Relaxed point defects in CdBe2Se3 (Fdd2)

Each is one defect in a periodic cell, named by the atoms that it adds and removes. Nearby atoms may have rearranged, and its site needn't be the most stable one. Unless it was free, the lattice is the bulk crystal's, which may come from another functional.

As in place of one Se atom (AsBe24Cd12Se35, charge +1), relaxed in r2SCAN:
72
Lattice="0 0 -10.7676 0 11.6879 -5.3838 11.7255 0 -5.3838" pbc="T T T"
Be 11.673 11.677 -21.473
Cd 9.8 9.935 -18.725
Se 9.996 7.601 -17.546
Se 5.845 11.424 -17.348
Cd 7.775 7.736 -16.178
Cd 11.688 3.976 -16.133
Be 3.917 11.666 -16.1
Se 7.963 1.967 -14.997
Se 3.73 9.726 -14.969
Se 11.566 9.662 -14.965
Se 8.057 9.989 -14.866
Se 11.455 1.75 -14.797
Se 0.216 9.894 -14.81
Se 7.753 5.593 -14.711
Se 3.93 6.154 -14.65
Be 9.667 2.15 -13.563
Be 9.712 5.948 -13.55
Cd 5.818 1.864 -13.503
Be 1.951 5.793 -13.522
Be 5.864 5.871 -13.453
Be 2.001 9.594 -13.531
Be 9.766 9.747 -13.476
Cd 5.861 9.875 -13.454
Se 9.864 4.07 -12.395
Se 1.738 7.69 -12.307
Se 9.551 7.821 -12.285
Se 2.17 3.939 -12.179
Se 5.621 4.091 -12.154
Se 6.094 7.639 -12.132
Se 2.18 11.265 -12.039
Se 9.806 11.413 -11.96
Se 9.592 0.6 -11.902
Be 11.589 3.818 -11.029
Cd 7.818 4.049 -10.758
Cd 3.869 7.66 -10.793
Be 0.017 7.753 -10.825
Be 7.829 7.872 -10.771
Be 7.675 0.114 -10.693
Be 3.941 3.88 -10.727
Cd 11.649 7.61 -10.729
Be 0.497 11.389 -10.684
Be 3.99 11.635 -10.731
As 11.295 1.626 -10.353
Se 4.081 1.917 -9.539
Se 7.661 9.826 -9.503
Se 7.508 1.841 -9.391
Se 4.153 9.896 -9.43
Se 11.685 5.392 -9.313
Se 0.02 6.136 -9.299
Se 7.848 6.186 -9.268
Se 3.891 5.558 -9.248
Cd 9.857 1.795 -8.192
Be 5.805 2.025 -8.05
Be 1.943 5.844 -8.084
Be 9.78 5.815 -8.095
Be 5.865 5.871 -8.082
Be 5.877 9.711 -8.073
Cd 1.935 1.8 -8.046
Cd 1.962 9.806 -8.041
Se 6.037 3.959 -6.869
Se 5.637 7.782 -6.892
Se 9.542 4.029 -6.812
Se 1.707 4.068 -6.807
Se 2.141 7.58 -6.729
Se 5.854 0.322 -6.55
Be 7.831 0.025 -5.384
Be 7.8 3.896 -5.449
Cd 3.89 4.053 -5.399
Be 3.907 7.812 -5.422
Se 3.507 1.771 -4.104
Be 2.389 1.986 -2.301
Se 1.926 0.255 -1.119

As in place of one Se atom (AsBe24Cd12Se35, atomic moments summing to 0.6 μB), relaxed in r2SCAN:
72
Lattice="0 0 -10.7676 0 11.6879 -5.3838 11.7255 0 -5.3838" pbc="T T T"
Cd 9.72 9.883 -18.869
Se 9.973 7.645 -17.561
Se 5.9 11.369 -17.349
Cd 7.785 7.663 -16.153
Be 11.712 7.837 -16.201
Be 3.917 11.686 -16.171
Se 8.041 1.907 -14.963
Se 3.687 9.769 -14.98
Se 11.498 9.784 -14.966
Se 0.213 9.923 -14.852
Se 11.517 1.756 -14.816
Se 8.022 9.918 -14.836
Se 7.769 5.523 -14.656
Se 3.933 6.161 -14.662
Cd 5.906 1.817 -13.461
Be 9.776 1.988 -13.47
Be 5.857 5.843 -13.455
Be 9.778 5.814 -13.519
Be 1.956 5.862 -13.476
Be 1.948 9.7 -13.5
Be 9.759 9.695 -13.492
Cd 5.809 9.857 -13.461
Se 9.99 3.919 -12.268
Se 2.183 3.952 -12.251
Se 1.74 7.781 -12.294
Se 9.557 7.756 -12.287
Se 5.648 4.069 -12.155
Se 6.068 7.61 -12.148
Se 9.748 0.315 -11.957
Se 1.982 11.367 -11.962
Se 9.801 11.372 -11.966
Be 0.006 -0.001 -10.768
Be 7.825 0 -10.752
Be 3.938 3.851 -10.784
Cd 7.854 4.013 -10.778
Cd 3.855 7.664 -10.767
Cd 11.677 7.665 -10.769
Be 7.802 7.827 -10.796
Be 3.903 11.686 -10.754
Be 7.814 11.684 -10.789
Cd 0.055 3.993 -10.744
Se 4.138 1.908 -9.577
Se 7.586 9.769 -9.593
Se 4.117 9.918 -9.452
Se 7.617 1.772 -9.443
Se 3.913 5.521 -9.273
Se 11.703 5.527 -9.27
Se 7.856 6.152 -9.279
As 0.016 6.252 -9.249
Cd 2.01 1.821 -8.061
Cd 9.817 1.847 -8.051
Be 5.879 1.988 -8.098
Be 1.946 5.803 -8.119
Be 5.876 5.839 -8.094
Be 9.781 5.866 -8.07
Be 5.85 9.688 -8.1
Cd 1.905 9.864 -8.078
Se 6.099 3.925 -6.887
Se 5.64 7.752 -6.888
Se 1.753 4.063 -6.758
Se 2.148 7.595 -6.79
Se 9.573 4.112 -6.728
Se 5.831 0.315 -6.58
Be 0.004 0.008 -5.392
Be 0.015 3.852 -5.414
Be 7.823 3.852 -5.396
Cd 3.96 4.017 -5.386
Be 3.891 7.826 -5.425
Se 0.219 1.924 -4.182
Se 3.696 1.772 -4.065
Be 1.964 1.996 -2.71
Se 1.932 0.322 -1.196

As in place of one Se atom (AsBe24Cd12Se35, charge +3), loosely relaxed in r2SCAN:
72
Lattice="0 0 -10.7676 0 11.6879 -5.3838 11.7255 0 -5.3838" pbc="T T T"
Cd 9.738 9.95 -18.806
Se 9.951 7.677 -17.532
Se 5.909 11.349 -17.348
Cd 7.749 7.743 -16.163
Be 11.709 7.852 -16.234
Be 3.949 11.659 -16.15
Se 8.034 1.931 -14.98
Se 3.718 9.72 -15.02
Se 11.558 9.765 -14.98
Se 11.494 1.805 -14.866
Se 0.206 9.929 -14.834
Se 8.049 9.97 -14.845
Se 7.724 5.588 -14.7
Se 3.907 6.151 -14.679
Be 1.989 9.574 -13.59
Be 9.795 2.001 -13.496
Be 1.96 5.857 -13.506
Be 5.838 5.871 -13.476
Be 9.647 5.949 -13.526
Be 9.779 9.722 -13.53
Cd 5.83 9.844 -13.487
Cd 6.052 1.822 -13.32
Se 9.84 4.039 -12.374
Se 1.721 7.712 -12.307
Se 9.498 7.812 -12.305
Se 2.183 4.018 -12.192
Se 5.582 4.079 -12.187
Se 6.047 7.613 -12.153
Se 2.108 11.191 -12.088
Se 9.84 11.36 -11.968
Se 9.875 0.419 -11.889
Be 11.427 4.423 -11.014
Be 0.225 11.542 -10.904
Be 7.878 0.019 -10.763
Be 3.911 3.859 -10.754
Cd 0.01 4.051 -10.757
Cd 7.769 4.11 -10.76
Cd 3.854 7.611 -10.805
Cd 11.578 7.747 -10.78
Be 7.773 7.872 -10.799
Be 3.969 11.481 -10.849
Be 7.815 11.666 -10.765
Be 0.002 0.004 -10.739
Se 4.13 1.914 -9.579
Se 7.617 9.788 -9.564
Se 7.586 1.822 -9.514
Se 4.128 9.825 -9.445
Se 0.001 6.194 -9.284
Se 7.793 6.207 -9.264
Se 3.853 5.486 -9.199
Se 11.614 5.583 -9.248
Be 1.992 6.252 -8.387
Cd 1.976 1.627 -8.19
Be 5.858 1.979 -8.107
Be 9.687 5.942 -8.072
Be 5.873 9.674 -8.117
Cd 1.933 9.816 -8.051
Be 5.857 5.868 -8.048
Cd 9.504 1.862 -7.827
Se 6.059 3.913 -6.885
Se 5.628 7.765 -6.897
Se 9.543 4.167 -6.751
Se 2.115 7.533 -6.71
Se 5.863 0.302 -6.58
Se 1.488 3.368 -6.154
Be 7.799 3.898 -5.399
Be 3.922 7.813 -5.448
Cd 4.012 3.997 -5.312
As 1.058 1.763 -4.376
Se 3.516 1.589 -4.11
Be 2.077 2.091 -2.352
Se 1.934 0.279 -1.144

As in place of one Se atom (AsBe24Cd12Se35, charge +2, atomic moments summing to 0.6 μB), loosely relaxed in r2SCAN:
72
Lattice="0 0 -10.7676 0 11.6879 -5.3838 11.7255 0 -5.3838" pbc="T T T"
Be 11.68 11.681 -21.472
Cd 9.792 9.908 -18.743
Se 9.993 7.601 -17.535
Se 5.847 11.417 -17.352
Cd 7.773 7.742 -16.179
Cd 11.703 3.977 -16.128
Be 3.923 11.665 -16.108
Se 7.963 1.973 -15.007
Se 3.736 9.723 -14.978
Se 11.57 9.655 -14.954
Se 8.055 9.985 -14.864
Se 11.459 1.751 -14.799
Se 0.221 9.896 -14.805
Se 7.765 5.594 -14.708
Se 3.941 6.151 -14.644
Be 9.665 2.151 -13.581
Cd 5.824 1.861 -13.502
Be 1.966 5.802 -13.515
Be 9.713 5.969 -13.55
Be 2.01 9.589 -13.536
Be 9.765 9.744 -13.482
Be 5.867 5.875 -13.45
Cd 5.853 9.867 -13.449
Se 9.858 4.065 -12.397
Se 1.746 7.694 -12.301
Se 9.55 7.826 -12.275
Se 2.171 3.939 -12.189
Se 5.617 4.089 -12.164
Se 6.09 7.634 -12.123
Se 2.188 11.262 -12.045
Se 9.826 11.414 -11.978
Se 9.572 0.585 -11.932
Be 11.555 3.894 -11.002
Cd 7.802 4.078 -10.768
Cd 3.866 7.652 -10.781
Be 0.021 7.753 -10.832
Be 7.824 7.881 -10.768
Be 7.663 0.096 -10.698
Be 3.939 3.877 -10.734
Cd 11.65 7.635 -10.737
Be 0.515 11.367 -10.693
Be 3.989 11.633 -10.722
As 11.244 1.589 -10.393
Se 4.112 1.916 -9.551
Se 7.666 9.833 -9.517
Se 7.505 1.85 -9.419
Se 4.161 9.886 -9.429
Se 11.685 5.414 -9.303
Se 0.019 6.14 -9.284
Se 7.84 6.198 -9.259
Se 3.881 5.536 -9.235
Cd 1.958 1.781 -8.079
Cd 9.785 1.828 -8.145
Be 1.929 5.836 -8.078
Be 9.764 5.841 -8.101
Be 5.857 5.875 -8.074
Be 5.884 9.71 -8.074
Be 5.816 2.029 -8.034
Cd 1.975 9.794 -8.03
Se 6.042 3.961 -6.871
Se 5.642 7.784 -6.889
Se 1.691 4.025 -6.779
Se 9.549 4.048 -6.815
Se 2.153 7.554 -6.721
Se 5.856 0.319 -6.547
Be 7.83 0.036 -5.395
Be 7.791 3.901 -5.443
Cd 3.906 4.045 -5.383
Be 3.919 7.808 -5.413
Se 3.514 1.767 -4.1
Be 2.399 1.983 -2.297
Se 1.928 0.245 -1.12

As in place of one Se atom (AsBe48Cd24Se71, charge -1), relaxed in r2SCAN:
144
Lattice="-7.817 -11.6879 5.3838 -7.817 11.6879 -5.3838 3.9085 -11.6879 -10.7676" pbc="T T T"
Se -3.693 -1.771 -14.841
Cd -5.907 -1.807 -13.463
Be -5.864 -5.841 -13.449
Se -1.73 -7.764 -12.274
Se -2.177 -3.936 -12.277
Se -5.646 -4.068 -12.157
Se -6.077 -7.615 -12.148
Se -5.905 0.319 -11.972
Be -11.721 -11.686 -10.755
Be -3.905 -11.687 -10.762
Be -7.803 -7.832 -10.786
Be 0.009 -7.832 -10.794
Cd -3.864 -7.669 -10.772
Cd -7.853 -4.01 -10.775
Be -3.922 -3.856 -10.788
Be -7.811 0.016 -10.759
Be -3.896 0.044 -10.736
Se -8.037 -13.614 -9.588
Se -0.226 -13.607 -9.582
Se -7.6 -9.768 -9.572
Se 0.222 -9.77 -9.589
Se -4.141 -1.933 -9.588
As -3.619 1.918 -9.617
Se -3.69 -13.458 -9.462
Se -4.121 -9.919 -9.459
Se -7.601 -1.764 -9.458
Se -11.938 -9.924 -9.447
Se -8.021 1.76 -9.43
Se -0.028 -6.157 -9.274
Se -7.832 -6.15 -9.274
Se -3.884 -5.535 -9.268
Cd -5.691 1.817 -8.183
Be -5.866 -17.533 -8.071
Be -9.771 -13.678 -8.103
Be -1.965 -13.67 -8.099
Cd -5.901 -13.507 -8.084
Cd -1.91 -9.849 -8.075
Be -5.851 -9.694 -8.102
Be 1.958 -9.691 -8.093
Be -9.763 -5.83 -8.078
Be -5.861 -5.844 -8.08
Be -1.953 -5.841 -8.067
Be -5.868 -1.976 -8.094
Cd -9.813 -1.806 -8.082
Cd -2.007 -1.792 -8.087
Be -5.861 5.834 -8.063
Cd -9.735 -9.86 -8.041
Se -1.729 -19.447 -6.88
Se -2.178 -15.61 -6.889
Se -5.637 -7.761 -6.886
Se 2.179 -7.749 -6.901
Se -6.088 -3.926 -6.887
Se -6.076 -19.299 -6.762
Se -5.653 -15.759 -6.771
Se -9.989 -7.582 -6.783
Se -2.158 -7.604 -6.756
Se -9.558 -4.06 -6.771
Se -1.734 -4.061 -6.78
Se -6.103 4.06 -6.779
Se -9.722 -12.029 -6.586
Se -1.929 -11.995 -6.579
Se -5.877 -11.37 -6.581
Se -5.844 -0.305 -6.578
Se -9.796 0.328 -6.571
Se -1.967 0.324 -6.558
Cd -3.867 -19.358 -5.374
Cd -7.862 -15.702 -5.385
Be -3.924 -15.534 -5.415
Be -7.81 -11.688 -5.38
Be -3.905 -11.687 -5.399
Be -11.703 -7.891 -5.377
Be -3.893 -7.832 -5.411
Cd -7.79 -7.679 -5.392
Cd 0.06 -7.692 -5.373
Cd -11.766 -4.026 -5.384
Cd -3.942 -4.022 -5.399
Be -7.83 -3.86 -5.41
Be -0.013 -3.857 -5.413
Be -11.721 0.001 -5.374
Be -7.8 -0.004 -5.404
Be -3.913 -0.001 -5.386
Be -7.803 3.859 -5.415
Cd -3.884 4.018 -5.425
Cd -7.863 7.663 -5.387
Se -4.137 -13.601 -4.193
Se -3.673 -9.771 -4.203
Se -8.042 -1.921 -4.193
Se -0.223 -1.923 -4.185
Se -7.593 1.918 -4.2
Se -7.6 -13.457 -4.067
Se -8.007 -9.926 -4.071
Se -11.509 -1.768 -4.071
Se -3.692 -1.774 -4.074
Se -11.939 1.773 -4.071
Se -4.127 1.775 -4.08
Se -3.883 -17.2 -3.894
Se -11.751 -6.15 -3.88
Se -3.931 -6.156 -3.889
Se -7.795 -5.533 -3.888
Se 0.023 -5.528 -3.892
Se -7.847 5.525 -3.88
Be -9.799 -9.698 -2.752
Be -5.865 -17.535 -2.704
Be -5.876 -13.675 -2.707
Cd -5.807 -9.87 -2.702
Be -1.934 -9.696 -2.724
Be -9.781 -5.851 -2.698
Be -5.866 -5.847 -2.692
Be -1.949 -5.849 -2.709
Be -9.781 -1.986 -2.715
Be -1.968 -1.989 -2.715
Cd -13.717 -1.822 -2.691
Cd -5.903 -1.823 -2.703
Cd -9.725 1.825 -2.7
Cd -1.916 1.828 -2.702
Be -5.852 1.992 -2.725
Be -5.86 5.839 -2.707
Se -6.085 -15.614 -1.504
Se -9.531 -7.753 -1.492
Se -1.738 -7.759 -1.501
Se -9.994 -3.922 -1.505
Se -2.18 -3.931 -1.508
Se -6.074 -7.614 -1.385
Se -13.469 -4.075 -1.38
Se -5.648 -4.076 -1.387
Se -5.834 -12.002 -1.182
Se -9.746 -0.309 -1.189
Se -1.926 -0.311 -1.193
Se -13.701 0.321 -1.192
Se -5.886 0.319 -1.199
Be -7.826 -11.692 -0.006
Be -7.805 -7.825 -0.027
Cd -3.87 -7.663 -0.004
Cd -7.857 -4.024 -0.007
Be -11.735 -3.861 -0.03
Be -3.922 -3.854 -0.029
Be -11.727 0.003 -0.003
Be -3.909 -0.001 -0.013
Se -7.587 -9.768 1.193
Se -7.835 -6.156 1.507
Se -11.7 -5.536 1.491
Se -3.885 -5.524 1.5
Be -5.85 -9.693 2.669
Be -5.861 -5.842 2.687

Ag in place of one Cd atom (AgBe24Cd11Se36, charge -1), loosely relaxed in r2SCAN:
72
Lattice="0 0 -10.7676 0 11.6879 -5.3838 11.7255 0 -5.3838" pbc="T T T"
Cd 9.733 9.865 -18.847
Se 9.982 7.615 -17.537
Se 5.891 11.374 -17.352
Cd 7.782 7.654 -16.159
Be 11.712 7.811 -16.158
Be 11.721 0.009 -16.122
Se 8.038 1.917 -14.973
Se 3.683 9.769 -14.969
Se 11.5 9.778 -14.964
Se 11.493 1.776 -14.877
Se 0.211 9.901 -14.848
Se 8.026 9.912 -14.844
Se 7.797 5.527 -14.656
Se 3.95 6.158 -14.666
Cd 5.903 1.832 -13.474
Be 9.809 1.979 -13.512
Be 1.956 5.806 -13.458
Be 5.874 5.84 -13.46
Be 9.814 5.842 -13.494
Be 1.936 9.69 -13.483
Be 9.76 9.703 -13.483
Cd 5.818 9.862 -13.468
Se 2.194 3.92 -12.29
Se 10.004 3.922 -12.277
Se 1.726 7.752 -12.277
Se 9.55 7.764 -12.273
Se 5.667 4.073 -12.151
Se 6.069 7.615 -12.15
Se 9.744 0.318 -11.963
Se 1.982 11.38 -11.975
Se 9.797 11.381 -11.971
Be 3.905 0.007 -10.78
Be 7.823 0.001 -10.758
Be 3.903 3.855 -10.828
Ag 0.098 4.048 -10.766
Cd 7.876 4.016 -10.776
Cd 11.683 7.65 -10.773
Cd 3.851 7.656 -10.768
Be 7.809 7.835 -10.801
Se 4.124 1.919 -9.58
Se 7.595 9.773 -9.582
Se 7.62 1.767 -9.453
Se 4.114 9.918 -9.46
Se 3.879 5.522 -9.275
Se 11.697 5.521 -9.272
Se 0.025 6.179 -9.264
Se 7.84 6.163 -9.283
Cd 1.942 1.833 -8.124
Be 5.875 1.991 -8.117
Be 1.92 5.846 -8.09
Be 5.856 5.837 -8.102
Be 9.762 5.819 -8.052
Be 5.85 9.697 -8.108
Cd 1.901 9.864 -8.07
Cd 9.827 1.88 -8.033
Se 6.073 3.925 -6.895
Se 5.646 7.761 -6.893
Se 1.742 4.073 -6.772
Se 2.167 7.613 -6.766
Se 9.577 4.094 -6.738
Se 5.839 0.313 -6.589
Be 0.002 0.004 -5.392
Be 3.907 0.001 -5.386
Be 7.826 0.003 -5.402
Be 0.019 3.849 -5.411
Be 7.846 3.862 -5.439
Cd 3.94 4.018 -5.396
Be 3.9 7.828 -5.416
Se 0.219 1.914 -4.191
Se 3.698 1.767 -4.085
Be 1.974 2.015 -2.707
Se 1.934 0.315 -1.197

Ag in place of one Cd atom (AgBe24Cd11Se36, charge -3), loosely relaxed in r2SCAN:
72
Lattice="0 0 -10.7676 0 11.6879 -5.3838 11.7255 0 -5.3838" pbc="T T T"
Cd 9.768 9.855 -18.902
Se 9.908 7.631 -17.512
Se 5.949 11.393 -17.388
Be 3.929 11.673 -16.293
Be 11.664 7.793 -16.179
Be 7.807 11.624 -16.062
Be 0.015 11.662 -16.102
Cd 7.736 7.803 -16.03
Se 3.677 9.757 -15.303
Se 8.083 1.927 -14.973
Se 11.45 9.776 -14.968
Se 11.508 1.746 -14.848
Se 0.307 9.901 -14.78
Se 7.826 5.527 -14.693
Se 3.966 6.181 -14.676
Se 7.795 9.962 -14.635
Cd 5.908 1.791 -13.552
Be 9.815 1.961 -13.486
Be 1.96 5.805 -13.454
Be 5.927 5.79 -13.461
Be 9.824 5.837 -13.508
Be 9.669 9.709 -13.528
Be 2.226 9.656 -13.382
Cd 4.789 9.78 -12.818
Se 2.206 3.911 -12.305
Se 10.016 3.919 -12.288
Se 1.663 7.681 -12.251
Se 9.618 7.753 -12.275
Se 5.675 4.004 -12.188
Se 6.227 7.489 -12.178
Se 9.832 11.365 -11.963
Se 9.708 0.278 -11.95
Se 1.913 11.396 -11.926
Cd 3.934 7.759 -10.892
Be 11.67 0.021 -10.778
Be 3.922 3.837 -10.837
Ag 0.121 3.991 -10.769
Cd 7.873 4.024 -10.806
Be 7.871 7.782 -10.828
Be 3.945 11.586 -10.847
Se 4.14 1.889 -9.605
Se 7.605 9.76 -9.617
Se 7.639 1.79 -9.473
Se 3.902 5.553 -9.35
Se 4.099 9.923 -9.36
Se 11.706 5.539 -9.286
Se 0.015 6.143 -9.299
Se 7.888 6.139 -9.285
Be 1.933 5.802 -8.158
Cd 1.973 1.785 -8.117
Be 5.913 1.999 -8.116
Be 5.883 5.842 -8.137
Be 5.873 9.692 -8.098
Cd 9.816 1.858 -8.027
Be 9.774 5.829 -8.037
Cd 1.855 9.853 -8.034
Se 6.091 3.956 -6.914
Se 5.697 7.734 -6.936
Se 1.762 4.052 -6.797
Se 9.602 4.086 -6.75
Se 2.174 7.537 -6.839
Se 5.948 0.418 -6.574
Be 7.873 3.874 -5.457
Be 3.93 7.819 -5.529
Be 7.852 0.019 -5.434
Be 0.025 3.865 -5.431
Cd 3.959 4.017 -5.383
Cd 0.018 7.705 -5.378
Se 0.196 1.944 -4.204
Se 3.686 1.737 -4.129
Be 1.967 2.026 -2.751
Se 1.896 0.363 -1.238

Ag in place of one Cd atom (AgBe24Cd11Se36, charge -2, atomic moments summing to 0.5 μB), loosely relaxed in r2SCAN:
72
Lattice="0 0 -10.7676 0 11.6879 -5.3838 11.7255 0 -5.3838" pbc="T T T"
Cd 9.716 9.85 -18.859
Se 9.945 7.617 -17.509
Se 5.901 11.361 -17.358
Be 11.698 7.811 -16.169
Be 3.892 11.681 -16.222
Be 11.718 11.679 -16.176
Be 11.713 0.003 -16.124
Cd 7.748 7.733 -16.082
Be 7.791 11.646 -16.081
Se 3.634 9.763 -15.113
Se 8.059 1.922 -14.959
Se 11.472 9.775 -14.964
Se 11.5 1.756 -14.851
Se 0.204 9.899 -14.839
Se 7.825 5.516 -14.686
Se 3.969 6.162 -14.67
Se 7.842 9.929 -14.69
Cd 5.898 1.777 -13.511
Be 9.809 1.965 -13.488
Be 1.965 5.806 -13.463
Be 5.92 5.753 -13.473
Be 9.827 5.835 -13.509
Be 1.985 9.672 -13.514
Be 9.694 9.706 -13.501
Cd 5.432 9.781 -13.144
Se 2.197 3.919 -12.298
Se 10.014 3.92 -12.283
Se 1.705 7.736 -12.291
Se 9.592 7.754 -12.281
Se 5.668 3.994 -12.174
Se 6.205 7.426 -12.127
Se 1.992 11.353 -11.986
Se 9.801 11.379 -11.978
Se 9.722 0.286 -11.943
Cd 3.927 7.75 -10.903
Be 3.909 3.846 -10.832
Ag 0.112 4.012 -10.761
Cd 7.87 4.035 -10.798
Cd 11.717 7.655 -10.778
Be 7.875 7.775 -10.793
Be 3.94 11.661 -10.807
Se 4.128 1.905 -9.593
Se 7.588 9.76 -9.611
Se 7.619 1.786 -9.468
Se 4.104 9.925 -9.437
Se 11.707 5.522 -9.275
Se 3.892 5.569 -9.342
Se 7.878 6.14 -9.253
Se 0.032 6.163 -9.289
Cd 1.959 1.807 -8.115
Cd 9.821 1.865 -8.055
Be 5.891 2.022 -8.117
Be 1.942 5.828 -8.136
Be 5.861 5.856 -8.121
Be 5.847 9.69 -8.11
Cd 1.887 9.856 -8.066
Be 9.777 5.813 -8.028
Se 6.085 3.963 -6.911
Se 5.661 7.758 -6.91
Se 1.754 4.069 -6.792
Se 2.174 7.579 -6.807
Se 9.598 4.072 -6.743
Se 5.894 0.434 -6.55
Be 7.863 3.862 -5.454
Be 3.904 7.824 -5.463
Be 7.841 0.025 -5.41
Be 0.025 3.852 -5.426
Cd 3.952 4.015 -5.394
Se 0.215 1.915 -4.215
Se 3.682 1.754 -4.103
Be 1.964 2.023 -2.728
Se 1.898 0.335 -1.22

Ag in place of one Cd atom (AgBe48Cd23Se72, atomic moments summing to 0.7 μB), relaxed in r2SCAN:
144
Lattice="-7.817 -11.6879 5.3838 -7.817 11.6879 -5.3838 3.9085 -11.6879 -10.7676" pbc="T T T"
Se -3.697 -1.785 -14.844
Be -5.86 -5.843 -13.453
Cd -5.908 -1.822 -13.466
Se -1.714 -7.756 -12.269
Se -2.179 -3.922 -12.269
Se -6.057 -7.614 -12.152
Se -5.645 -4.072 -12.15
Se -5.886 0.321 -11.968
Be -7.804 -7.837 -10.809
Be -0.006 -7.833 -10.752
Cd -3.857 -7.662 -10.765
Cd -7.858 -4.018 -10.771
Be -3.921 -3.847 -10.792
Be -3.907 0.01 -10.787
Se -8.04 -13.609 -9.577
Se -0.227 -13.604 -9.581
Se -7.589 -9.774 -9.583
Se 0.207 -9.78 -9.575
Se -4.126 -1.906 -9.581
Se -3.679 1.922 -9.583
Se -3.692 -13.456 -9.461
Se -11.977 -9.934 -9.52
Se -4.124 -9.919 -9.461
Se -7.596 -1.76 -9.458
Se -8.029 1.78 -9.462
Se -7.836 -6.16 -9.28
Se -0.041 -6.147 -9.259
Se -3.884 -5.521 -9.269
Be -9.785 -13.675 -8.104
Be -1.966 -13.677 -8.1
Cd -5.903 -13.493 -8.084
Cd -1.924 -9.863 -8.071
Cd -9.764 -9.84 -8.144
Be -5.853 -9.691 -8.105
Be 1.966 -9.699 -8.127
Be -9.789 -5.853 -8.117
Be -5.867 -5.839 -8.094
Be -1.963 -5.835 -8.063
Be -5.869 -1.981 -8.102
Cd -9.809 -1.811 -8.084
Cd -1.995 -1.812 -8.076
Cd -5.818 1.825 -8.089
Be -5.858 5.842 -8.072
Be -1.953 -17.556 -8.044
Be -5.837 -17.53 -8.019
Se -2.175 -15.606 -6.884
Se -5.634 -7.753 -6.892
Se 2.185 -7.758 -6.912
Se -6.088 -3.922 -6.892
Se -1.732 -19.451 -6.843
Se -5.649 -15.737 -6.758
Se -9.992 -7.611 -6.788
Se -2.17 -7.605 -6.762
Se -9.565 -4.079 -6.796
Se -1.74 -4.066 -6.764
Se -6.074 4.072 -6.766
Se -6.077 -19.29 -6.673
Se -9.756 -11.977 -6.606
Se -1.932 -12.002 -6.575
Se -5.887 -11.359 -6.578
Se -5.831 -0.305 -6.574
Se -9.793 0.321 -6.576
Se -1.977 0.324 -6.571
Cd -7.859 -15.701 -5.383
Be -3.916 -15.516 -5.408
Be -7.825 -11.672 -5.391
Be -3.91 -11.675 -5.393
Be -0.002 -11.679 -5.379
Be -11.714 -7.833 -5.424
Be -3.898 -7.83 -5.407
Cd -7.78 -7.666 -5.41
Cd 0.056 -7.66 -5.405
Cd -11.766 -4.02 -5.4
Cd -3.952 -4.021 -5.39
Be -7.836 -3.859 -5.423
Be -0.01 -3.852 -5.409
Be -11.727 0.002 -5.374
Be -7.813 0.003 -5.394
Be -3.899 0.01 -5.366
Be -7.801 3.854 -5.407
Cd -3.863 4.023 -5.393
Cd -7.858 7.657 -5.398
Be -7.821 11.664 -5.387
Ag -3.868 -19.37 -5.342
Se -4.135 -13.582 -4.191
Se -3.682 -9.763 -4.19
Se -8.044 -1.919 -4.205
Se -0.221 -1.916 -4.191
Se -7.579 1.917 -4.192
Se -7.609 -13.441 -4.081
Se -8.032 -9.91 -4.078
Se -11.509 -1.775 -4.079
Se -3.698 -1.769 -4.076
Se -11.94 1.769 -4.069
Se -4.099 1.782 -4.05
Se -3.906 -17.207 -3.944
Se -11.751 -6.16 -3.895
Se -3.936 -6.158 -3.885
Se -7.796 -5.532 -3.898
Se 0.028 -5.53 -3.888
Se -7.833 5.526 -3.882
Be -5.856 -17.528 -2.731
Be -5.879 -13.668 -2.72
Cd -5.822 -9.86 -2.697
Be -9.756 -9.691 -2.715
Be -1.938 -9.692 -2.715
Be -9.773 -5.843 -2.708
Be -5.868 -5.844 -2.686
Be -1.954 -5.845 -2.704
Be -9.783 -1.996 -2.719
Be -1.97 -1.996 -2.722
Cd -13.715 -1.829 -2.691
Cd -5.91 -1.832 -2.7
Cd -9.727 1.825 -2.702
Cd -1.883 1.852 -2.651
Be -5.841 1.991 -2.71
Be -5.857 5.849 -2.698
Se -6.088 -15.611 -1.514
Se -9.544 -7.754 -1.501
Se -1.727 -7.756 -1.5
Se -9.988 -3.932 -1.498
Se -2.182 -3.93 -1.505
Se -6.076 -7.61 -1.376
Se -13.455 -4.085 -1.376
Se -5.652 -4.078 -1.378
Se -5.842 -11.997 -1.192
Se -9.747 -0.319 -1.201
Se -1.937 -0.323 -1.203
Se -13.702 0.307 -1.192
Se -5.892 0.311 -1.2
Be -7.816 -11.68 0.001
Be -7.804 -7.835 -0.013
Cd -3.864 -7.666 0.005
Cd -7.856 -4.036 0.016
Be -11.725 -3.859 -0.016
Be -3.923 -3.859 -0.02
Be -11.727 -0.004 -0.012
Be -7.821 -0.002 0.002
Be -3.914 -0.005 -0.016
Se -7.588 -9.766 1.207
Se -7.841 -6.171 1.524
Se -11.684 -5.542 1.519
Se -3.884 -5.53 1.506
Be -5.841 -9.672 2.7
